Relaxed structures from a DFT study of gaseous Ru(PF3)3; name: tris(trifluorophosphine)ruthenium

They can include metastable forms and fragments. An ion may have rearranged or come apart. Learned potentials proposed many of the starting structures.

The neutral form of Ru(PF3)3 (9 F, 3 P and 1 Ru atoms, singlet), relaxed in ωB97X-D3(BJ):
13
pbc="F F F"
Ru -0.419 -1.003 -0.015
F 2.069 -0.348 1.799
P 0.69 0.189 1.299
F 0.068 0.531 2.69
F 1.144 1.623 0.905
F -1.79 1.889 0.165
P -2.108 0.355 0.185
F -3.196 0.431 1.32
F -3.091 0.302 -1.039
F 0.837 -1.402 -2.869
P 1.257 -1.03 -1.401
F 1.955 0.339 -1.699
F 2.583 -1.876 -1.34

The cation of Ru(PF3)3 (9 F, 3 P and 1 Ru atoms, charge +1, doublet), relaxed in ωB97X-D3(BJ):
13
pbc="F F F"
Ru -0.442 -0.374 -0.593
F 1.976 -0.118 1.436
P 0.7 0.592 0.943
F 0.005 0.891 2.286
F 1.256 1.982 0.587
F -2.436 1.928 0.685
P -2.388 0.427 0.35
F -2.824 -0.198 1.685
F -3.661 0.259 -0.501
F 1.411 -1.73 -2.94
P 1.517 -1.167 -1.51
F 2.678 -0.166 -1.658
F 2.209 -2.325 -0.772

The anion of Ru(PF3)3 (9 F, 3 P and 1 Ru atoms, charge -1, doublet), relaxed in ωB97X-D3(BJ):
13
pbc="F F F"
Ru -0.329 -0.71 0.777
F 2.899 -0.416 1.749
P 1.47 0.249 1.41
F 1.519 1.247 2.666
F 2.098 1.296 0.389
F -1.647 1.628 -0.909
P -1.96 0.547 0.217
F -2.623 1.601 1.229
F -3.37 0.133 -0.444
F -0.498 -0.775 -2.486
P 0.299 -1.233 -1.185
F 1.715 -0.802 -1.77
F 0.427 -2.765 -1.643
